Relaxed structures from a DFT study of S on O's site in In2O3 (Ia-3)

They can include metastable forms and reference structures, such as a clean host or a free molecule. Learned potentials proposed many of the starting structures, and made any amorphous part.

A periodic cell (In64O95S, charge +4), relaxed in HSE06:
160
Lattice="0 -10.157 -10.157 0 -10.157 10.157 -10.157 0 10.157" pbc="T T T"
In -2.182 -10.182 -7.589
In -0.004 -7.616 -7.268
O -0.944 -11.605 -6.406
O -1.414 -8.828 -6.062
In -2.538 -12.345 -5.085
O -1.292 -13.884 -4.089
O -3.649 -8.81 -4.125
O -4.097 -11.581 -3.731
O -1.368 -11.11 -3.667
O -0.975 -6.5 -3.746
In -0.12 -12.571 -2.764
In -2.256 -15.127 -2.656
In -2.9 -10.13 -2.54
In -2.202 -5.072 -2.539
In -5.093 -12.691 -2.203
In -0.004 -7.615 -2.203
O -3.711 -14.257 -1.437
O -6.421 -11.126 -1.42
O -1.354 -9.177 -1.432
O -0.614 -16.276 -1.321
O -4.129 -8.706 -1.346
O -0.982 -3.643 -1.328
O -1.023 -13.753 -1.248
O -3.673 -11.48 -0.983
O -1.426 -6.405 -0.977
In -2.589 -12.958 0.046
In -7.608 -12.362 0.011
In -10.124 -10.151 0.038
In -5.074 -10.155 -0.009
In -0.007 -10.107 0.016
In -2.546 -7.938 -0.015
In -2.525 -2.876 0.009
In -5.075 -5.062 0.058
In -0.051 -14.988 0.312
O -3.477 -16.546 0.836
O -1.416 -11.453 0.992
O -6.513 -8.846 0.97
O -3.679 -6.41 0.965
O -1.413 -1.319 0.981
O -0.968 -18.871 1.327
O -4.103 -13.844 1.325
O -6.036 -11.576 1.327
O -0.993 -8.701 1.328
O -8.804 -11.131 1.431
O -3.752 -9.169 1.407
O -6.441 -6.072 1.418
O -1.331 -4.095 1.438
O -4.098 -3.64 1.356
O -1.379 -14.118 1.573
In -5.069 -7.624 2.199
In -2.882 -15.236 2.549
In -7.27 -10.146 2.529
In -2.219 -10.128 2.53
In -2.892 -5.065 2.53
In -5.039 -12.669 2.838
In -5.066 -2.534 2.903
O -1.331 -16.207 3.644
O -6.407 -14.237 3.614
O -1.368 -6.087 3.602
O -4.081 -16.664 3.674
O -3.732 -11.118 3.66
O -8.819 -9.198 3.654
O -6.055 -8.717 3.726
O -4.129 -6.484 3.724
O -6.388 -4.103 3.665
O -3.721 -0.985 3.664
O -1.005 -11.583 3.756
O -9.17 -13.848 3.86
O -3.659 -13.878 4.09
O -6.476 -11.447 4.061
O -1.415 -8.831 4.098
O -8.739 -6.432 4.07
O -3.618 -3.751 4.145
In -7.567 -12.94 4.938
In -5.041 -15.235 4.984
In -2.619 -7.321 5.001
In -0.089 -5.157 4.984
In -2.519 -17.437 5.074
In -0.003 -15.222 5.083
In -2.547 -12.347 5.092
In -10.152 -10.173 5.071
In -5.077 -10.132 5.058
In -7.624 -7.967 5.074
In -5.091 -5.081 5.091
In -7.603 -2.895 5.098
In -5.067 -0.013 5.076
O -6.452 -16.549 5.997
O -1.432 -13.873 6.061
O -8.769 -11.691 6.114
O -3.684 -8.813 6.065
O -6.518 -6.432 6.051
O -6.114 -13.71 6.34
O -4.129 -11.592 6.408
O -9.193 -8.799 6.416
O -1.092 -6.587 6.359
O -6.052 -3.666 6.431
O -6.415 -19.323 6.487
O -3.765 -16.184 6.481
O -1.336 -11.063 6.53
O -6.436 -9.211 6.489
O -3.752 -6.049 6.502
O -8.827 -4.118 6.509
In -5.06 -17.804 7.246
O -9.082 -14.89 7.174
In -0.008 -12.69 7.287
In -5.115 -7.622 7.277
In -6.851 -15.179 7.564
In -7.962 -10.157 7.628
In -2.963 -10.195 7.604
In -0.238 -8.085 7.591
In -7.29 -5.079 7.623
In -5.057 -12.649 7.98
S -9.265 -16.081 8.215
O -3.783 -14.275 8.722
O -6.429 -11.138 8.736
O -8.82 -6.049 8.75
O -6.182 -16.701 8.82
O -9.188 -11.551 8.849
O -1.466 -9.164 8.793
O -4.15 -8.76 8.827
O -6.05 -6.497 8.815
O -9.187 -1.369 8.821
O -8.824 -18.864 9.096
O -6.48 -13.889 9.189
O -3.66 -11.497 9.207
O -8.735 -8.805 9.175
O -6.494 -3.733 9.191
In -7.613 -7.276 10.148
In -5.063 -5.087 10.124
In -7.62 -17.514 10.24
In -7.608 -12.312 10.168
In -5.115 -10.174 10.173
In -2.634 -8.114 10.245
In -10.156 -5.08 10.165
O -6.498 -8.813 11.127
O -8.663 -13.83 11.202
O -8.729 -3.73 11.187
O -9.207 -16.608 11.417
O -6.048 -11.59 11.507
O -9.148 -6.492 11.517
O -8.808 -11.091 11.579
O -3.772 -9.218 11.639
O -6.355 -6.06 11.58
In -10.108 -12.585 12.429
In -5.093 -7.631 12.352
In -10.15 -2.551 12.366
In -7.916 -15.23 12.747
In -7.251 -10.16 12.698
In -7.931 -5.102 12.691
In -10.149 -7.644 13.012
O -8.801 -9.183 13.764
O -9.167 -13.809 13.905
O -6.03 -8.737 13.896
O -6.492 -11.5 14.272
O -8.741 -6.422 14.297
In -10.123 -10.237 15.145
In -7.581 -7.969 15.184
O -8.735 -11.54 16.21
O -9.116 -8.871 16.438
In -7.915 -10.202 17.747

A periodic cell (In64O95S, charge +1, net moment 1 μB), relaxed in HSE06:
160
Lattice="0 -10.157 -10.157 0 -10.157 10.157 -10.157 0 10.157" pbc="T T T"
In -2.205 -10.167 -7.582
O -0.974 -11.608 -6.4
O -1.43 -8.831 -6.029
In -2.536 -12.383 -5.067
O -1.399 -14.037 -4.082
O -3.709 -8.824 -4.112
O -0.973 -6.488 -3.751
O -4.118 -11.586 -3.731
O -1.352 -11.203 -3.655
In -2.888 -10.166 -2.549
In -2.199 -5.075 -2.549
In -2.277 -15.135 -2.447
In -5.09 -12.685 -2.186
In 0 -7.618 -2.222
In -0.015 -17.747 -1.597
O -1.349 -9.187 -1.466
O -3.785 -14.23 -1.388
O -6.402 -11.138 -1.404
O -4.128 -8.738 -1.359
O -0.992 -13.785 -1.316
O -0.973 -3.641 -1.346
O -3.658 -11.491 -0.966
O -1.419 -6.417 -0.997
O -1.524 -16.486 -0.901
In -2.565 -13.006 0.043
In -7.605 -12.369 0.025
In -5.072 -10.154 0.007
In -2.543 -7.952 -0.038
In -2.542 -2.891 -0.004
In -0.015 -0.081 0.06
O -3.671 -16.576 0.99
O -1.407 -11.491 0.955
O -6.506 -8.816 0.973
O -3.658 -6.424 0.96
O -1.446 -1.363 1.011
O -0.961 -18.887 1.35
O -6.051 -11.573 1.347
O -0.978 -8.731 1.28
O -4.1 -3.656 1.347
O -4.111 -13.818 1.353
O -8.813 -11.148 1.438
O -3.743 -9.177 1.402
O -6.405 -6.029 1.441
O -1.331 -4.125 1.415
O -1.35 -14.228 1.457
In -5.085 -7.626 2.178
In -0.015 -2.553 2.194
In -7.276 -10.155 2.55
In -2.225 -10.19 2.473
In -2.876 -5.077 2.516
In -2.884 -15.237 2.559
In -5.08 -12.698 2.885
In -10.155 -7.62 2.906
In -5.074 -2.543 2.883
O -6.413 -14.264 3.65
O -3.744 -11.134 3.646
O -4.115 -16.664 3.741
O -1.34 -16.211 3.66
O -9.143 -13.775 3.707
O -1.002 -11.628 3.709
O -8.815 -9.186 3.659
O -6.043 -8.737 3.733
O -4.143 -6.488 3.705
O -1.354 -6.07 3.666
O -6.401 -4.098 3.675
O -3.741 -0.994 3.674
O -1.439 -8.87 3.982
O -3.657 -13.898 4.113
O -6.503 -11.499 4.107
O -8.721 -6.411 4.131
O -3.629 -3.753 4.116
In -0.014 -10.228 4.945
In -2.659 -7.401 4.904
In -10.092 -15.168 4.955
In -2.549 -17.437 5.083
In -5.07 -15.23 5.081
In -0.001 -15.22 5.083
In -7.588 -13.033 5.086
In -2.558 -12.357 5.078
In -10.152 -10.176 5.083
In -5.099 -10.182 5.08
In -7.604 -7.96 5.082
In -5.047 -5.065 5.086
In -7.607 -2.867 5.088
In -5.094 -0.02 5.08
O -6.509 -16.571 6.038
O -3.687 -8.845 6.03
O -6.425 -6.419 6.046
O -1.417 -13.872 6.055
O -8.733 -11.514 6.053
S -0.395 -7.254 6.249
O -6.044 -13.816 6.425
O -4.097 -11.584 6.424
O -9.186 -8.745 6.407
O -6.026 -3.661 6.427
O -6.555 -19.312 6.464
O -3.741 -16.215 6.502
O -8.807 -14.28 6.486
O -1.325 -11.082 6.474
O -6.424 -9.182 6.502
O -3.544 -6.108 6.472
O -8.799 -4.05 6.503
In -5.098 -17.772 7.267
In -10.133 -12.718 7.282
In -0.015 -12.674 7.274
In -5.06 -7.631 7.274
In -7.274 -15.23 7.623
In -7.957 -10.161 7.611
In -2.869 -10.159 7.616
In -7.264 -5.073 7.609
In -5.071 -12.697 7.961
O -3.734 -14.263 8.733
O -6.413 -11.131 8.727
O -8.803 -6.054 8.695
O -6.055 -16.648 8.807
O -9.176 -11.594 8.811
O -4.091 -8.744 8.807
O -6.023 -6.495 8.799
O -9.177 -1.424 8.823
O -8.795 -16.14 8.869
O -1.355 -9.227 8.857
O -8.664 -19.009 9.178
O -6.499 -13.893 9.186
O -3.643 -11.498 9.182
O -8.734 -8.819 9.162
O -6.511 -3.737 9.189
In -10.155 -10.153 10.123
In -5.078 -10.173 10.149
In -7.612 -7.286 10.122
In -10.152 -5.082 10.122
In -7.554 -17.393 10.209
In -5.068 -15.223 10.152
In -10.15 -15.139 10.238
In -7.606 -12.348 10.151
In -2.61 -7.989 10.222
In -5.1 -5.075 10.175
O -6.489 -8.815 11.108
O -8.745 -3.738 11.113
O -8.705 -13.873 11.171
O -9.18 -6.499 11.443
O -9.195 -16.661 11.51
O -6.042 -11.587 11.497
O -8.815 -11.119 11.562
O -3.749 -9.21 11.603
O -6.42 -6.064 11.559
In -5.081 -7.616 12.347
In -10.131 -12.681 12.357
In -7.929 -5.056 12.635
In -7.944 -15.232 12.734
In -7.263 -10.168 12.662
In -10.153 -7.623 12.957
O -8.802 -9.183 13.772
O -9.171 -13.796 13.913
O -6.022 -8.759 13.865
O -8.697 -6.402 14.148
O -6.512 -11.497 14.264
In -7.542 -7.902 15.098
O -8.738 -11.395 16.212
O -9.418 -8.451 16.273
In -7.914 -10.218 17.817

A periodic cell (In64O95S, charge +2), relaxed in HSE06:
160
Lattice="0 -10.157 -10.157 0 -10.157 10.157 -10.157 0 10.157" pbc="T T T"
In -2.182 -10.143 -7.606
O -0.963 -11.573 -6.413
O -1.401 -8.83 -6.059
In -2.548 -12.343 -5.088
O -1.465 -13.882 -4.109
O -3.691 -8.675 -4.078
O -0.979 -6.568 -3.773
O -4.111 -11.523 -3.745
O -1.359 -11.103 -3.66
In -0.037 -12.689 -2.874
In -2.22 -15.233 -2.539
In -2.889 -10.135 -2.535
In -1.595 -5.06 -2.511
In -0.034 -17.777 -2.207
In -5.073 -12.684 -2.2
O -3.749 -14.261 -1.408
O -6.415 -11.117 -1.427
O -1.349 -9.177 -1.411
O -0.995 -13.814 -1.338
O -4.118 -8.726 -1.337
O -0.899 -3.553 -1.251
O -1.461 -16.588 -0.974
O -3.654 -11.494 -0.979
O -1.285 -6.438 -0.906
In -5.073 -15.232 0.016
In -0.034 -15.238 -0.003
In -2.547 -13.035 0.004
In -7.597 -12.348 -0.002
In -5.075 -10.163 0.006
In -0.003 -10.165 0.013
In -10.137 -10.134 0.004
In -2.533 -7.96 0.006
In -5.199 -5.141 0.066
In -2.445 -2.801 0.101
O -3.654 -16.593 1.03
O -1.422 -11.5 0.972
O -6.505 -8.819 0.973
O -3.67 -6.427 0.954
O -1.386 -1.293 1.005
O -4.08 -3.678 1.199
O -0.966 -18.88 1.343
O -6.042 -11.576 1.338
O -0.969 -8.735 1.343
O -1.345 -14.262 1.438
O -4.101 -13.817 1.365
O -8.802 -11.122 1.417
O -3.73 -9.189 1.419
O -1.316 -4.086 1.449
O -6.448 -6.087 1.459
In -0.002 -12.691 2.187
In -5.07 -7.645 2.202
In -7.269 -10.153 2.538
In -2.194 -10.162 2.539
In -2.874 -5.1 2.518
In -2.883 -15.218 2.562
In -5.077 -12.675 2.88
In -10.13 -7.629 2.867
In -0.004 -7.627 2.889
In -5.065 -2.539 2.854
O -6.447 -14.233 3.61
O -1.345 -6.056 3.642
O -6.399 -4.101 3.628
O -1.334 -16.213 3.657
O -9.201 -13.826 3.744
O -0.974 -11.59 3.737
O -3.731 -11.135 3.653
O -8.807 -9.182 3.664
O -6.048 -8.73 3.736
O -4.103 -6.498 3.72
O -3.729 -0.956 3.651
O -4.099 -16.651 3.841
O -3.654 -3.721 4.032
O -6.509 -11.49 4.102
O -1.427 -8.819 4.105
O -8.719 -6.421 4.089
O -3.681 -13.907 4.155
In -2.495 -17.476 5.017
In -5.21 -15.218 5.009
In -7.683 -13.009 5.046
In -2.54 -12.362 5.077
In -10.148 -10.161 5.082
In -0.006 -10.155 5.062
In -5.075 -10.134 5.054
In -7.606 -7.958 5.081
In -2.545 -7.275 5.075
In -5.073 -5.081 5.06
In -0.032 -5.077 5.083
In -7.581 -2.872 5.068
O -1.297 -13.878 6.009
O -6.496 -6.419 6.049
O -6.54 -16.589 6.051
O -8.755 -11.49 6.059
O -3.655 -8.808 6.054
O -6.174 -13.794 6.368
O -4.126 -11.545 6.393
O -9.184 -8.727 6.422
O -0.994 -6.497 6.417
O -6.028 -3.646 6.405
O -6.447 -19.368 6.476
O -8.876 -14.255 6.504
O -1.35 -11.143 6.491
O -6.424 -9.191 6.499
O -3.749 -6.046 6.49
O -8.805 -4.116 6.505
O -4.043 -15.97 6.788
In -5.215 -17.848 7.333
In -5.074 -7.629 7.275
In -7.355 -15.237 7.612
In -2.882 -10.173 7.605
In -7.979 -10.148 7.61
In -7.248 -5.078 7.616
In -5.251 -12.575 7.837
S -3.905 -14.836 7.983
In -10.104 -7.679 8.002
O -8.869 -16.208 8.738
O -6.45 -11.091 8.748
O -1.357 -9.21 8.742
O -8.801 -6.037 8.731
O -6.164 -16.692 8.832
O -9.196 -11.574 8.811
O -4.11 -8.809 8.816
O -6.024 -6.512 8.824
O -9.166 -1.404 8.816
O -3.682 -11.691 9.13
O -8.754 -18.969 9.173
O -6.489 -13.879 9.167
O -8.714 -8.827 9.208
O -6.496 -3.736 9.182
In -7.677 -17.46 10.18
In -7.639 -12.356 10.159
In -5.07 -10.186 10.171
In -2.546 -7.971 10.163
In -7.579 -7.288 10.161
In -10.073 -5.083 10.253
O -8.742 -13.901 11.111
O -6.48 -8.832 11.137
O -8.7 -3.725 11.164
O -9.2 -16.645 11.5
O -6.037 -11.603 11.484
O -9.141 -6.528 11.52
O -8.806 -11.133 11.579
O -3.727 -9.208 11.574
O -6.4 -6.062 11.596
In -5.068 -7.626 12.367
In -10.112 -2.511 12.386
In -7.962 -15.218 12.683
In -7.271 -10.159 12.693
In -7.956 -5.102 12.711
O -8.813 -9.191 13.807
O -9.145 -13.789 13.872
O -6.046 -8.721 13.895
O -6.48 -11.493 14.242
O -8.751 -6.419 14.273
In -10.095 -15.218 15.154
In -5.076 -10.139 15.216
In -7.65 -7.97 15.225
O -8.709 -11.485 16.182
O -9.204 -8.744 16.579
In -10.09 -12.623 17.403
In -7.966 -10.152 17.777

A periodic cell (In64O95S), relaxed in HSE06:
160
Lattice="0 -10.157 -10.157 0 -10.157 10.157 -10.157 0 10.157" pbc="T T T"
In -2.197 -10.161 -7.622
O -0.972 -11.589 -6.431
O -1.413 -8.833 -6.068
In -2.544 -12.355 -5.078
In -5.079 -10.152 -5.071
O -1.43 -13.894 -4.106
O -3.651 -8.841 -4.114
O -0.861 -6.58 -3.807
O -4.11 -11.585 -3.736
O -1.343 -11.131 -3.666
In -0.007 -12.703 -2.883
In -1.941 -5.188 -2.674
In -2.204 -15.233 -2.54
In -2.883 -10.161 -2.544
In -0.011 -17.771 -2.202
In -5.077 -12.696 -2.197
O -3.738 -14.258 -1.419
O -6.417 -11.124 -1.428
O -1.346 -9.201 -1.42
O -0.874 -3.676 -1.364
O -0.981 -13.81 -1.34
O -4.102 -8.723 -1.346
O -1.434 -16.575 -0.977
O -3.657 -11.496 -0.974
O -1.355 -6.463 -0.983
In -0.014 -15.234 -0.003
In -2.547 -13.037 0.001
In -7.616 -12.351 -0.006
In -5.079 -10.157 -0.007
In -0.016 -10.157 0.006
In -2.544 -7.949 -0.005
In -2.514 -2.843 0.02
In -5.234 -5.1 0.14
O -3.66 -16.573 0.959
O -1.43 -11.501 0.976
O -6.502 -8.826 0.972
O -3.68 -6.437 0.998
O -1.413 -1.337 0.97
O -0.972 -18.902 1.332
O -4.111 -13.812 1.348
O -6.049 -11.584 1.336
O -0.978 -8.729 1.345
O -1.354 -14.262 1.424
O -8.819 -11.13 1.415
O -3.733 -9.2 1.414
O -1.346 -4.099 1.413
O -4.136 -3.659 1.375
O -6.47 -6.103 1.488
In -0.018 -12.693 2.199
In -5.063 -7.651 2.21
In -2.889 -15.236 2.534
In -7.276 -10.169 2.532
In -2.195 -10.154 2.541
In -2.889 -5.077 2.539
In -5.082 -12.698 2.885
In -10.153 -7.634 2.866
In -5.083 -2.528 2.896
O -1.338 -16.223 3.634
O -4.115 -16.645 3.705
O -6.413 -14.274 3.655
O -9.191 -13.824 3.732
O -0.972 -11.572 3.74
O -3.733 -11.13 3.651
O -8.812 -9.194 3.654
O -6.053 -8.743 3.732
O -4.11 -6.505 3.743
O -1.343 -6.046 3.651
O -6.426 -4.106 3.654
O -3.734 -0.969 3.657
O -3.654 -13.887 4.121
O -6.505 -11.502 4.098
O -1.421 -8.811 4.109
O -8.72 -6.438 4.082
O -3.657 -3.737 4.115
In -2.547 -17.47 5.023
In -5.061 -15.228 5.095
In -7.637 -13.048 5.058
In -2.536 -12.353 5.084
In -10.155 -10.175 5.068
In -0.002 -10.152 5.082
In -5.074 -10.141 5.057
In -7.614 -7.971 5.074
In -2.541 -7.267 5.079
In -5.079 -5.08 5.075
In -0.007 -5.082 5.081
In -7.603 -2.882 5.081
O -1.344 -13.9 5.982
O -8.74 -11.512 6.046
O -3.656 -8.802 6.048
O -6.501 -6.43 6.041
O -6.481 -16.558 6.068
O -3.667 -16.276 6.412
O -6.11 -13.782 6.4
O -4.125 -11.532 6.399
O -9.178 -8.76 6.414
O -0.98 -6.501 6.417
O -6.039 -3.661 6.42
O -6.417 -19.323 6.506
O -8.837 -14.275 6.501
O -1.351 -11.141 6.503
O -6.422 -9.195 6.496
O -3.74 -6.043 6.501
O -8.789 -4.121 6.478
In -5.06 -17.749 7.283
In -5.079 -7.616 7.27
In -7.294 -15.227 7.634
In -7.989 -10.151 7.606
In -2.887 -10.145 7.622
In -7.264 -5.082 7.612
In -5.241 -12.53 7.886
In -10.118 -7.662 7.976
S -3.798 -14.377 8.557
O -8.843 -16.21 8.735
O -1.345 -9.182 8.73
O -8.793 -6.061 8.73
O -6.11 -16.681 8.842
O -9.207 -11.57 8.812
O -6.469 -11.064 8.764
O -4.113 -8.715 8.817
O -6.043 -6.495 8.808
O -9.173 -1.408 8.807
O -8.749 -18.978 9.179
O -6.599 -13.868 9.206
O -3.679 -11.448 9.198
O -8.729 -8.823 9.2
O -6.501 -3.732 9.181
In 0.001 -10.157 10.145
In -7.653 -17.461 10.159
In -7.659 -12.332 10.183
In -5.074 -10.135 10.182
In -2.543 -7.955 10.153
In -7.609 -7.268 10.155
In -10.132 -5.078 10.158
In -5.078 -5.074 10.153
O -8.763 -13.892 11.144
O -6.502 -8.804 11.137
O -8.722 -3.734 11.138
O -9.203 -16.659 11.49
O -6.064 -11.565 11.508
O -9.18 -6.5 11.505
O -8.83 -11.117 11.591
O -3.732 -9.171 11.592
O -6.423 -6.044 11.568
In -5.085 -7.606 12.349
In -10.147 -2.544 12.351
In -7.985 -15.226 12.701
In -7.277 -10.147 12.706
In -7.953 -5.084 12.7
In -10.156 -7.617 13.043
O -8.813 -9.18 13.821
O -9.174 -13.799 13.883
O -6.05 -8.728 13.898
O -6.498 -11.492 14.274
O -8.732 -6.422 14.272
In -10.112 -15.245 15.177
In -7.609 -7.95 15.245
O -8.728 -11.495 16.201
O -9.186 -8.733 16.578
In -10.123 -12.694 17.417
In -7.953 -10.147 17.771
